Relaxed structures: Fm-3m Co(110) on I4/mcm Nb5Si3(110)

4 cells of Co(110) on 1 of Nb5Si3(110), with [1-10] along [001]; the film is strained by +2.0% and +1.3% in the plane and −1.8% along its normal. The learned potential PET-MAD placed the film on the substrate, for up to three pairs of terminations. DFT then relaxed up to 6 Å on each side of the interface, with the rest of the substrate held and the rest of the film rigid, and the same atoms of each slab alone.

The interface (40 Co, 20 Nb and 12 Si atoms), relaxed in r2SCAN+rVV10:
72
Lattice="5.0515 0 0 2.5257 7.0929 0 0 0 38.4" pbc="T T F"
Nb 5.049 0.844 6.663
Nb 5.049 6.24 6.665
Si 5.054 3.547 7.234
Nb 2.527 2.056 7.689
Nb 2.524 5.035 7.693
Si 1.263 -0.001 8.712
Si 3.789 0 8.713
Nb 5.054 2.115 9.605
Nb 5.053 4.98 9.608
Si 2.526 3.544 9.867
Nb 2.527 1.027 10.761
Nb 2.528 6.064 10.761
Si 5.051 1.213 12.175
Nb 1.263 3.546 12.175
Nb 3.789 3.546 12.175
Si 5.051 5.88 12.175
Nb 2.526 1.012 13.627
Nb 2.526 6.081 13.627
Si 2.526 3.546 14.476
Nb 5.064 2.079 14.704
Nb 5.04 5.014 14.704
Si 1.264 0 15.759
Si 3.79 0 15.754
Nb 2.538 2.134 16.644
Nb 2.516 4.959 16.643
Si 5.052 3.547 16.898
Nb 5.052 1.076 17.882
Nb 5.054 6.018 17.881
Si 2.53 1.194 19.057
Si 2.53 5.9 19.056
Nb 3.795 3.547 19.209
Nb 6.307 3.547 19.21
Co 1.208 1.584 20.883
Co 3.869 1.583 20.875
Co 3.869 5.515 20.877
Co 6.26 5.513 20.88
Co 2.536 3.549 21.892
Co 5.061 3.549 21.899
Co 2.537 0.044 22.16
Co 2.538 7.053 22.16
Co 1.266 1.817 23.27
Co 3.806 1.817 23.268
Co 3.804 5.28 23.267
Co 6.316 5.28 23.27
Co 0.009 0.002 24.504
Co 2.535 0.002 24.504
Co 2.535 3.549 24.46
Co 5.061 3.549 24.47
Co 1.274 1.785 25.711
Co 3.797 1.785 25.709
Co 3.795 5.312 25.71
Co 6.325 5.313 25.71
Co 0.009 0.002 26.953
Co 2.535 0.002 26.953
Co 2.535 3.549 26.953
Co 5.06 3.549 26.953
Co 1.272 1.776 28.169
Co 3.798 1.776 28.169
Co 3.798 5.322 28.169
Co 6.323 5.322 28.169
Co 0.009 0.002 29.385
Co 2.535 0.002 29.385
Co 2.535 3.549 29.385
Co 5.06 3.549 29.385
Co 1.272 1.776 30.602
Co 3.798 1.776 30.602
Co 3.798 5.322 30.602
Co 6.323 5.322 30.602
Co 0.009 0.002 31.818
Co 2.535 0.002 31.818
Co 2.535 3.549 31.818
Co 5.06 3.549 31.818

The slab of I4/mcm Nb5Si3(110) alone (20 Nb and 12 Si atoms), relaxed in r2SCAN+rVV10:
32
Lattice="5.0515 0 0 2.5257 7.0929 0 0 0 25.6" pbc="T T F"
Nb 5.049 0.844 6.552
Nb 5.049 6.24 6.554
Si 5.054 3.547 7.123
Nb 2.527 2.056 7.578
Nb 2.524 5.035 7.582
Si 1.263 -0.001 8.601
Si 3.789 0 8.602
Nb 5.054 2.115 9.495
Nb 5.053 4.98 9.497
Si 2.526 3.544 9.756
Nb 2.527 1.027 10.65
Nb 2.528 6.064 10.65
Si 5.051 1.213 12.065
Nb 1.263 3.546 12.065
Nb 3.789 3.546 12.065
Si 5.051 5.88 12.065
Nb 2.526 1.012 13.516
Nb 2.526 6.081 13.516
Si 2.526 3.546 14.36
Nb 5.064 2.072 14.604
Nb 5.04 5.021 14.603
Si 1.263 0 15.658
Si 3.788 0 15.658
Nb 2.537 2.142 16.535
Nb 2.514 4.951 16.535
Si 5.05 3.547 16.772
Nb 5.055 1.038 17.811
Nb 5.048 6.054 17.811
Si 2.528 1.275 19.038
Nb 6.297 3.542 19.041
Nb 3.808 3.551 19.047
Si 2.525 5.817 19.038

The strained slab of Fm-3m Co(110) alone (40 Co atoms), relaxed in r2SCAN+rVV10:
40
Lattice="5.0515 0 0 2.5257 7.0929 0 0 0 24" pbc="T T F"
Co 1.268 1.776 6.632
Co 3.794 1.776 6.632
Co 3.794 5.323 6.632
Co 6.32 5.323 6.632
Co 0.006 0.003 7.666
Co 2.532 0.003 7.666
Co 2.532 3.55 7.666
Co 5.058 3.55 7.666
Co 1.269 1.776 8.925
Co 3.795 1.776 8.925
Co 3.795 5.323 8.925
Co 6.32 5.323 8.925
Co 0.006 0.003 10.138
Co 2.532 0.003 10.138
Co 2.532 3.55 10.138
Co 5.057 3.55 10.138
Co 1.269 1.776 11.374
Co 3.794 1.776 11.374
Co 3.794 5.323 11.374
Co 6.32 5.323 11.374
Co 0.006 0.003 12.608
Co 2.531 0.003 12.608
Co 2.531 3.55 12.608
Co 5.057 3.55 12.608
Co 1.268 1.776 13.824
Co 3.794 1.776 13.824
Co 3.794 5.323 13.824
Co 6.32 5.323 13.824
Co 0.006 0.003 15.04
Co 2.531 0.003 15.04
Co 2.531 3.55 15.04
Co 5.057 3.55 15.04
Co 1.268 1.776 16.256
Co 3.794 1.776 16.256
Co 3.794 5.323 16.256
Co 6.32 5.323 16.256
Co 0.006 0.003 17.472
Co 2.531 0.003 17.472
Co 2.531 3.55 17.472
Co 5.057 3.55 17.472

The interface (40 Co, 20 Nb and 12 Si atoms), relaxed in r2SCAN+rVV10:
72
Lattice="5.0515 0 0 2.5257 7.0929 0 0 0 38.4" pbc="T T F"
Nb 5.054 2.159 6.694
Si 2.528 3.545 6.661
Nb 5.052 4.935 6.698
Nb 2.528 1.034 7.699
Nb 2.53 6.06 7.698
Si 5.05 1.225 9.092
Nb 1.265 3.546 9.078
Nb 3.783 3.546 9.078
Si 5.046 5.867 9.091
Nb 2.525 1.008 10.52
Nb 2.524 6.087 10.521
Si 2.523 3.547 11.412
Nb 5.051 2.095 11.612
Nb 5.051 4.998 11.612
Si 1.263 0 12.624
Si 3.789 0 12.624
Nb 2.526 2.095 13.636
Nb 2.526 4.998 13.636
Si 5.051 3.546 13.836
Nb 5.051 1.012 14.722
Nb 5.053 6.08 14.721
Si 2.536 1.207 16.159
Nb 3.796 3.546 16.184
Nb 6.309 3.543 16.183
Si 2.518 5.883 16.155
Nb 5.052 0.989 17.617
Nb 5.055 6.098 17.616
Si 5.054 3.542 18.616
Nb 2.513 4.971 18.643
Nb 2.544 2.117 18.651
Si 3.792 7.084 19.742
Si 6.317 7.084 19.746
Co 5.059 1.919 20.485
Co 5.051 5.152 20.49
Co 2.527 1.706 21.025
Co 2.532 5.35 21.02
Co 1.277 3.531 21.929
Co 3.784 3.529 21.929
Co 3.794 7.073 22.095
Co 6.32 7.074 22.096
Co 5.056 1.782 23.162
Co 5.059 5.275 23.164
Co 2.531 1.774 23.347
Co 2.532 5.282 23.346
Co 1.261 3.53 24.457
Co 3.803 3.526 24.457
Co 3.795 7.074 24.486
Co 6.321 7.074 24.49
Co 2.533 1.767 25.727
Co 5.058 1.758 25.678
Co 2.532 5.289 25.726
Co 5.058 5.298 25.678
Co 1.27 3.528 26.943
Co 3.795 3.528 26.943
Co 3.795 7.074 26.943
Co 6.321 7.074 26.943
Co 2.532 1.755 28.159
Co 5.058 1.755 28.159
Co 2.532 5.301 28.159
Co 5.058 5.301 28.159
Co 1.27 3.528 29.375
Co 3.795 3.528 29.375
Co 3.795 7.074 29.375
Co 6.321 7.074 29.375
Co 2.532 1.755 30.591
Co 5.058 1.755 30.591
Co 2.532 5.301 30.591
Co 5.058 5.301 30.591
Co 1.27 3.528 31.807
Co 3.795 3.528 31.807
Co 3.795 7.074 31.807
Co 6.321 7.074 31.807

The slab of I4/mcm Nb5Si3(110) alone (20 Nb and 12 Si atoms), relaxed in r2SCAN+rVV10:
32
Lattice="5.0515 0 0 2.5257 7.0929 0 0 0 26.88" pbc="T T F"
Si 2.528 3.545 6.934
Nb 5.054 2.159 6.966
Nb 5.052 4.935 6.971
Nb 2.528 1.034 7.972
Nb 2.53 6.06 7.971
Si 5.05 1.225 9.365
Nb 1.265 3.546 9.35
Nb 3.783 3.546 9.351
Si 5.046 5.867 9.364
Nb 2.525 1.008 10.793
Nb 2.524 6.087 10.794
Si 2.523 3.547 11.684
Nb 5.051 2.095 11.885
Nb 5.051 4.998 11.885
Si 1.263 0 12.897
Si 3.789 0 12.897
Nb 2.526 2.095 13.909
Nb 2.526 4.998 13.909
Si 5.051 3.546 14.109
Nb 5.052 1.01 14.985
Nb 5.052 6.083 14.985
Nb 1.267 3.545 16.445
Nb 3.785 3.547 16.444
Si 2.534 1.201 16.459
Si 2.518 5.891 16.459
Nb 5.045 1.043 17.896
Nb 5.059 6.049 17.896
Nb 2.531 2.079 18.923
Si 5.052 3.546 18.858
Nb 2.521 5.013 18.923
Si 1.263 0 19.961
Si 3.789 0 19.968

The interface (40 Co, 20 Nb and 12 Si atoms), relaxed in r2SCAN+rVV10:
72
Lattice="5.0515 0 0 2.5257 7.0929 0 0 0 38.4" pbc="T T F"
Si 5.05 1.261 6.813
Si 5.05 5.835 6.814
Nb 1.278 3.547 6.852
Nb 3.773 3.546 6.855
Nb 2.526 1.031 8.089
Nb 2.526 6.068 8.085
Si 2.522 3.549 9.113
Nb 5.051 2.128 9.312
Nb 5.048 4.965 9.312
Si 3.788 7.092 10.23
Si 6.313 7.092 10.23
Nb 2.527 2.075 11.285
Nb 2.524 5.02 11.286
Si 5.051 3.546 11.475
Nb 5.051 1.012 12.357
Nb 5.051 6.081 12.357
Si 2.526 1.213 13.809
Nb 1.263 3.546 13.809
Nb 3.789 3.546 13.809
Si 2.526 5.88 13.809
Nb 5.053 1.023 15.236
Nb 5.05 6.072 15.236
Si 5.051 3.548 16.182
Nb 2.536 2.099 16.321
Nb 2.515 4.998 16.32
Si 1.262 0.002 17.304
Si 3.789 0.002 17.307
Nb 5.054 2.09 18.427
Nb 5.049 5.01 18.425
Si 2.525 3.551 18.486
Nb 2.518 1.121 19.317
Nb 2.534 5.98 19.32
Co 1.273 3.553 20.507
Co 3.777 3.555 20.507
Co 1.26 0.015 21.035
Co 3.791 0.015 21.024
Co 5.049 1.9 21.763
Co 5.053 5.219 21.755
Co 2.524 1.898 21.918
Co 2.527 5.218 21.915
Co 3.804 3.56 23.107
Co 6.298 3.562 23.107
Co 1.262 0.013 23.244
Co 3.789 0.013 23.239
Co 5.053 1.807 24.33
Co 5.049 5.314 24.329
Co 2.525 1.816 24.36
Co 2.526 5.305 24.36
Co 1.263 0.014 25.613
Co 3.788 0.014 25.612
Co 3.788 3.561 25.579
Co 6.314 3.561 25.579
Co 2.525 1.787 26.827
Co 5.051 1.787 26.827
Co 2.525 5.334 26.827
Co 5.051 5.334 26.827
Co 1.262 0.014 28.043
Co 3.788 0.014 28.043
Co 3.788 3.561 28.043
Co 6.314 3.561 28.043
Co 2.525 1.787 29.259
Co 5.051 1.787 29.259
Co 2.525 5.334 29.259
Co 5.051 5.334 29.259
Co 1.262 0.014 30.475
Co 3.788 0.014 30.475
Co 3.788 3.561 30.475
Co 6.314 3.561 30.475
Co 2.525 1.787 31.691
Co 5.051 1.787 31.691
Co 2.525 5.334 31.691
Co 5.051 5.334 31.691

The slab of I4/mcm Nb5Si3(110) alone (20 Nb and 12 Si atoms), relaxed in r2SCAN+rVV10:
32
Lattice="5.0515 0 0 2.5257 7.0929 0 0 0 25.6" pbc="T T F"
Si 5.05 1.261 6.547
Si 5.05 5.835 6.547
Nb 1.278 3.547 6.585
Nb 3.773 3.546 6.588
Nb 2.526 1.031 7.823
Nb 2.526 6.068 7.819
Si 2.522 3.549 8.847
Nb 5.051 2.128 9.046
Nb 5.048 4.965 9.046
Si 3.788 7.092 9.964
Si 6.313 7.092 9.964
Nb 2.527 2.075 11.019
Nb 2.524 5.02 11.02
Si 5.051 3.546 11.209
Nb 5.051 1.012 12.091
Nb 5.051 6.081 12.091
Si 2.526 1.213 13.543
Nb 1.263 3.546 13.543
Nb 3.789 3.546 13.543
Si 2.526 5.88 13.543
Nb 5.051 1.008 14.988
Nb 5.052 6.085 14.988
Si 5.052 3.546 15.89
Nb 2.535 2.121 16.147
Nb 2.518 4.972 16.148
Si 1.263 0 17.033
Si 3.789 0 17.036
Nb 5.056 2.061 18.057
Nb 5.048 5.032 18.057
Si 2.526 3.546 18.499
Nb 2.525 0.86 19.08
Nb 2.527 6.233 19.08
